Relaxed crystal structures

Nb3Ge5 (I-42m), relaxed in r2SCAN:
{"group": "I-42m", "cell": {"a": 5.162, "c": 20.089}, "sites": [["Nb", "4d", 0, 0.5, 0.25], ["Nb", "8i", 0.2422, 0.2422, 0.1022], ["Ge", "2a", 0, 0, 0], ["Ge", "2b", 0, 0, 0.5], ["Ge", "4c", 0, 0.5, 0], ["Ge", "4e", 0, 0, 0.2253], ["Ge", "8i", 0.2316, 0.2316, 0.3559]]}

Nb3Ge5 (P-4n2), relaxed in r2SCAN:
{"group": "P-4n2", "cell": {"a": 6.11, "c": 15.16}, "sites": [["Nb", "2a", 0, 0, 0], ["Nb", "4e", 0, 0, 0.3276], ["Nb", "2d", 0, 0.5, 0.75], ["Nb", "4h", 0, 0.5, 0.0873], ["Ge", "4f", 0.167, 0.333, 0.25], ["Ge", "8i", 0.345, 0.2203, 0.0553], ["Ge", "8i", 0.1576, 0.1884, 0.8465]]}

Nb3Ge5 (P31), relaxed in r2SCAN:
{"group": "P3_1", "cell": {"a": 9.944, "c": 13.761}, "sites": [["Nb", "3a", 0.2477, -0.003, 0], ["Nb", "3a", 0.7506, 0.0022, -0.0023], ["Nb", "3a", 0.2496, 0.5008, -0.0054], ["Nb", "3a", 0.749, 0.5, 0.0026], ["Nb", "3a", 0.408, 0.3211, 0.0006], ["Ge", "3a", 0.9205, 0.3372, -0.0042], ["Ge", "3a", 0.4196, 0.8388, -0.0011], ["Ge", "3a", 0.9178, 0.84, 0.0029], ["Ge", "3a", 0.0873, 0.1677, 0.0016], ["Ge", "3a", 0.5762, 0.1673, -0.0049], ["Ge", "3a", 0.0817, 0.6617, 0.0012], ["Ge", "3a", 0.5807, 0.6585, -0.0017], ["Nb", "3a", 0.2449, 0.2486, 0.1741], ["Nb", "3a", 0.7511, 0.2513, 0.1568], ["Nb", "3a", 0.2491, 0.7494, 0.1664], ["Nb", "3a", 0.749, 0.7512, 0.1655], ["Ge", "3a", 0.4197, 0.0885, 0.1663], ["Ge", "3a", 0.9123, 0.082, 0.167], ["Ge", "3a", 0.4171, 0.5805, 0.1606], ["Ge", "3a", 0.9165, 0.5798, 0.1669], ["Ge", "3a", 0.0829, 0.4184, 0.1648], ["Ge", "3a", 0.5794, 0.416, 0.1668], ["Ge", "3a", 0.0809, 0.9184, 0.1679], ["Ge", "3a", 0.5821, 0.9213, 0.1646]]}

Nb3Ge5 (C2), relaxed in r2SCAN:
{"group": "C2", "cell": {"a": 8.63, "b": 4.964, "c": 54.827, "beta": 91.66}, "sites": [["Ge", "2a", 0, 0, 0], ["Nb", "4c", 0.3341, 0.0004, 0.0007], ["Ge", "4c", 0.0112, 0.4999, 0.0433], ["Nb", "4c", 0.337, 0.4988, 0.043], ["Nb", "4c", 0.6677, 0.5038, 0.0457], ["Nb", "4c", 0.1732, 0.5241, 0.0884], ["Ge", "4c", 0.5047, 0.5175, 0.0868], ["Ge", "4c", 0.8466, 0.5225, 0.0861], ["Nb", "4c", 0.4309, 0.7744, 0.1287], ["Ge", "4c", 0.7698, 0.7683, 0.1285], ["Ge", "4c", 0.0941, 0.7754, 0.1287], ["Nb", "4c", 0.6894, 0.5218, 0.1703], ["Ge", "4c", 0.0218, 0.5262, 0.1699], ["Ge", "4c", 0.3569, 0.516, 0.1698], ["Nb", "4c", 0.1973, 0.5209, 0.2113], ["Ge", "4c", 0.528, 0.5154, 0.2112], ["Ge", "4c", 0.866, 0.5262, 0.2113], ["Nb", "4c", 0.4545, 0.7707, 0.2525], ["Ge", "4c", 0.7913, 0.7703, 0.2525], ["Ge", "4c", 0.1178, 0.7712, 0.2525], ["Nb", "4c", 0.7121, 0.5207, 0.2938], ["Ge", "4c", 0.0438, 0.5257, 0.2938], ["Ge", "4c", 0.3803, 0.5157, 0.2938], ["Nb", "4c", 0.2197, 0.5207, 0.335], ["Ge", "4c", 0.5513, 0.5157, 0.335], ["Ge", "4c", 0.888, 0.5256, 0.335], ["Nb", "4c", 0.4773, 0.7706, 0.3763], ["Ge", "4c", 0.814, 0.7706, 0.3763], ["Ge", "4c", 0.1406, 0.7707, 0.3763], ["Nb", "4c", 0.7348, 0.5206, 0.4175], ["Ge", "4c", 0.0665, 0.5255, 0.4175], ["Ge", "4c", 0.4032, 0.5158, 0.4175], ["Nb", "4c", 0.2424, 0.5206, 0.4587], ["Ge", "4c", 0.5741, 0.5157, 0.4588], ["Ge", "4c", 0.9107, 0.5255, 0.4588], ["Nb", "2b", 0, 0.2706, 0.5], ["Ge", "4c", 0.3367, 0.2706, 0.5]]}

Nb3Ge5 (P-421m), relaxed in r2SCAN:
{"group": "P-42_1m", "cell": {"a": 5.159, "c": 10.056}, "sites": [["Nb", "2b", 0, 0, 0.5], ["Nb", "4e", 0.2408, 0.7408, 0.2043], ["Ge", "2a", 0, 0, 0], ["Ge", "2c", 0, 0.5, -0.0013], ["Ge", "2c", 0, 0.5, 0.4496], ["Ge", "4e", 0.2305, 0.7305, 0.7115]]}

Nb3Ge5 (C2/c), relaxed in r2SCAN:
{"group": "C2/c", "cell": {"a": 5.156, "b": 20.165, "c": 5.156, "beta": 91.03}, "sites": [["Nb", "4e", 0, 0.2499, 0.25], ["Nb", "8f", 0.2429, 0.1017, 0.9912], ["Ge", "4e", 0, 0.0002, 0.25], ["Ge", "4e", 0, 0.5004, 0.25], ["Ge", "4e", 0, 0.7762, 0.25], ["Ge", "8f", 0.2311, 0.3559, 0.5194]]}

Nb3Ge5 (Immm), relaxed in r2SCAN:
{"group": "Immm", "cell": {"a": 3.648, "b": 3.682, "c": 19.919}, "sites": [["Nb", "2a", 0, 0, 0], ["Nb", "4j", 0.5, 0, 0.3527], ["Ge", "2c", 0.5, 0.5, 0], ["Ge", "4i", 0, 0, 0.2507], ["Ge", "4j", 0.5, 0, 0.1069]]}

Nb3Ge5 (Immm), no spin, relaxed in r2SCAN:
{"group": "Immm", "cell": {"a": 3.648, "b": 3.681, "c": 19.925}, "sites": [["Nb", "2a", 0, 0, 0], ["Nb", "4j", 0.5, 0, 0.3527], ["Ge", "2c", 0.5, 0.5, 0], ["Ge", "4i", 0, 0, 0.2507], ["Ge", "4j", 0.5, 0, 0.1068]]}

Nb3Ge5 (I4/mcm), relaxed in r2SCAN:
{"group": "I4/mcm", "cell": {"a": 10.243, "c": 5.239}, "sites": [["Nb", "4a", 0, 0, 0.25], ["Nb", "8h", 0.1833, 0.6833, 0], ["Ge", "4b", 0, 0.5, 0.25], ["Ge", "16k", 0.0645, 0.2351, 0]]}

Nb3Ge5 (P21/c), relaxed in r2SCAN:
{"group": "P2_1/c", "cell": {"a": 17.093, "b": 5.026, "c": 6.204, "beta": 98.31}, "sites": [["Nb", "4e", 0.0469, 0.1335, 0.3396], ["Nb", "4e", 0.2259, 0.6275, 0.9042], ["Nb", "4e", 0.4078, 0.127, 0.4656], ["Ge", "4e", 0.0816, 0.6428, 0.4976], ["Ge", "4e", 0.1623, 0.1067, 0.7183], ["Ge", "4e", 0.2791, 0.1283, 0.0815], ["Ge", "4e", 0.3484, 0.6219, 0.286], ["Ge", "4e", 0.4658, 0.6265, 0.6461]]}

NbGe2 (Fddd), no spin, relaxed in r2SCAN:
{"group": "Fddd", "origin": 1, "cell": {"a": 8.879, "b": 4.988, "c": 8.843}, "sites": [["Nb", "8a", 0, 0, 0], ["Ge", "16e", 0.3441, 0, 0]]}
